Relaxed structures: GaAs/In0.6875Ga0.3125P on In0.375Ga0.625P(110)

Each layer is strained to the substrate's lattice, and an alloy is one quasirandom cell.

Bulk GaAs, strained in its (110) plane (GaAs), relaxed in r2SCAN+rVV10:
{"group": "Imm2", "cell": {"a": 3.963, "b": 4.014, "c": 5.604}, "sites": [["As", "2b", 0, 0.5, 0.2491], ["Ga", "2a", 0, 0, 0.0009]]}

Bulk In0.6875Ga0.3125P, strained in its (110) plane (5 Ga, 11 In and 16 P atoms), relaxed in r2SCAN+rVV10:
32
Lattice="7.9253 0 0 0 11.208 0 0 0 8.2681" pbc="T T T"
P 1.99 9.666 0.922
P 1.973 4.209 1.037
P 5.954 4.179 1.033
In 3.98 5.716 1.015
In 7.91 5.707 1.012
P 5.931 9.584 1.037
In 3.984 11.145 1.016
In 7.901 11.15 1.016
P 3.958 1.321 3.1
In 1.972 2.823 3.142
In 5.952 2.813 3.145
P 7.833 7.076 3.098
In 1.99 8.442 3.132
Ga 5.942 8.416 3.138
P 0.002 1.253 3.22
P 4.058 7.02 3.21
P 2.082 4.332 5.166
P 5.847 4.302 5.179
Ga 3.983 5.71 5.18
In 7.913 5.709 5.184
P 6.035 9.701 5.169
In 3.983 11.148 5.187
Ga 7.904 11.134 5.189
P 1.888 9.783 5.269
P 7.912 1.288 7.118
P 3.964 7.099 7.119
P 3.968 1.357 7.236
In 1.97 2.833 7.195
In 5.951 2.83 7.199
P 0.001 7.155 7.231
Ga 1.983 8.423 7.192
Ga 5.943 8.42 7.201

A superlattice of the two layers (32 As, 42 Ga, 22 In and 32 P atoms), relaxed in r2SCAN:
128
Lattice="7.9253 0 0 0 11.208 0 0 0 32.5922" pbc="T T T"
Ga 0 0.004 0.896
Ga 3.96 5.728 0.917
As 5.936 9.802 0.924
Ga 3.961 0.007 0.995
As 1.973 4.322 1.025
As 5.95 4.333 1.048
Ga 0.001 5.735 1.007
As 1.988 9.802 0.96
As 7.924 1.442 2.906
As 3.963 1.454 2.967
Ga 1.978 2.871 2.983
Ga 5.946 2.871 2.993
As 0.001 7.083 3.025
As 3.961 7.07 2.966
Ga 1.983 8.479 3
Ga 5.942 8.477 2.978
Ga 3.963 0.085 4.986
Ga 7.924 0.081 4.953
As 1.979 4.246 5
As 5.946 4.247 5.006
Ga -0.001 5.661 4.998
Ga 3.963 5.658 4.967
As 1.984 9.883 4.991
As 5.941 9.879 4.981
As 3.963 1.462 6.997
As 7.924 1.456 6.981
Ga 1.98 2.868 7.013
Ga 5.945 2.868 7.014
As 0 7.067 6.989
As 3.962 7.061 6.974
Ga 1.982 8.477 6.99
Ga 5.943 8.478 6.992
Ga 3.963 0.063 8.992
Ga 7.924 0.063 8.992
As 1.98 4.267 9.015
As 5.945 4.268 9.011
Ga 3.963 5.68 8.993
Ga 7.924 5.68 8.993
As 1.982 9.863 9.003
As 5.942 9.858 9.017
As 3.963 1.462 10.987
As 7.924 1.456 11.002
Ga 1.98 2.869 11.022
Ga 5.944 2.871 11.014
As 0 7.072 10.989
As 3.962 7.066 11.005
Ga 1.982 8.479 11.017
Ga 5.943 8.48 11.046
Ga -0.001 0.071 13.015
Ga 3.962 0.072 12.983
As 1.978 4.257 13.038
As 5.946 4.265 13.02
Ga 0 5.67 12.974
Ga 3.961 5.668 13.006
As 1.983 9.874 13.023
As 5.941 9.873 13.071
As 7.924 7.086 14.939
As 3.966 1.474 14.96
As 7.92 1.457 15.02
Ga 5.946 2.861 15.017
As 3.962 7.069 14.998
Ga 1.982 8.465 15.023
Ga 1.978 2.864 15.054
Ga 5.941 8.464 15.092
P 5.947 4.051 17.027
P 1.981 9.678 17.022
P 1.978 4.089 17.054
In 7.907 5.59 17.057
In 3.986 11.152 17.064
In 3.982 5.594 17.16
P 5.937 9.589 17.178
In 7.899 11.158 17.172
P 7.833 6.993 19.138
P 3.958 1.262 19.193
In 1.975 2.764 19.209
In 5.947 2.754 19.202
In 1.985 8.379 19.194
Ga 5.948 8.351 19.229
P 4.058 6.956 19.309
P 0.002 1.217 19.373
P 5.845 4.248 21.239
P 2.085 4.277 21.232
Ga 3.982 5.659 21.281
In 7.914 5.654 21.254
P 6.04 9.626 21.263
P 1.886 9.702 21.349
In 3.983 11.072 21.272
Ga 7.907 11.063 21.306
P 7.913 1.225 23.222
P 3.965 7.032 23.223
P 3.971 1.288 23.32
In 1.973 2.769 23.26
In 5.951 2.77 23.263
P 0.002 7.081 23.32
Ga 1.982 8.355 23.282
Ga 5.947 8.351 23.292
P 1.991 9.604 25.276
P 1.974 4.136 25.375
P 5.955 4.105 25.377
In 3.981 5.641 25.379
In 7.912 5.636 25.378
P 5.934 9.524 25.382
In 3.985 11.086 25.382
In 7.904 11.088 25.383
P 3.959 1.249 27.483
In 5.951 2.748 27.496
In 1.975 2.759 27.482
P 7.833 6.998 27.476
Ga 5.946 8.345 27.466
In 1.989 8.37 27.478
P 0.004 1.191 27.583
P 4.061 6.952 27.571
P 5.845 4.234 29.532
P 2.084 4.275 29.497
P 6.037 9.628 29.482
Ga 7.907 11.064 29.547
In 7.91 5.649 29.588
Ga 3.985 5.653 29.552
P 1.887 9.705 29.62
In 3.984 11.079 29.583
P 7.917 1.226 31.477
In 1.971 2.779 31.52
P 3.964 7.024 31.513
Ga 5.945 8.366 31.503
In 5.95 2.776 31.566
Ga 1.981 8.366 31.557
P 3.963 1.288 31.653
P 7.924 7.075 31.672
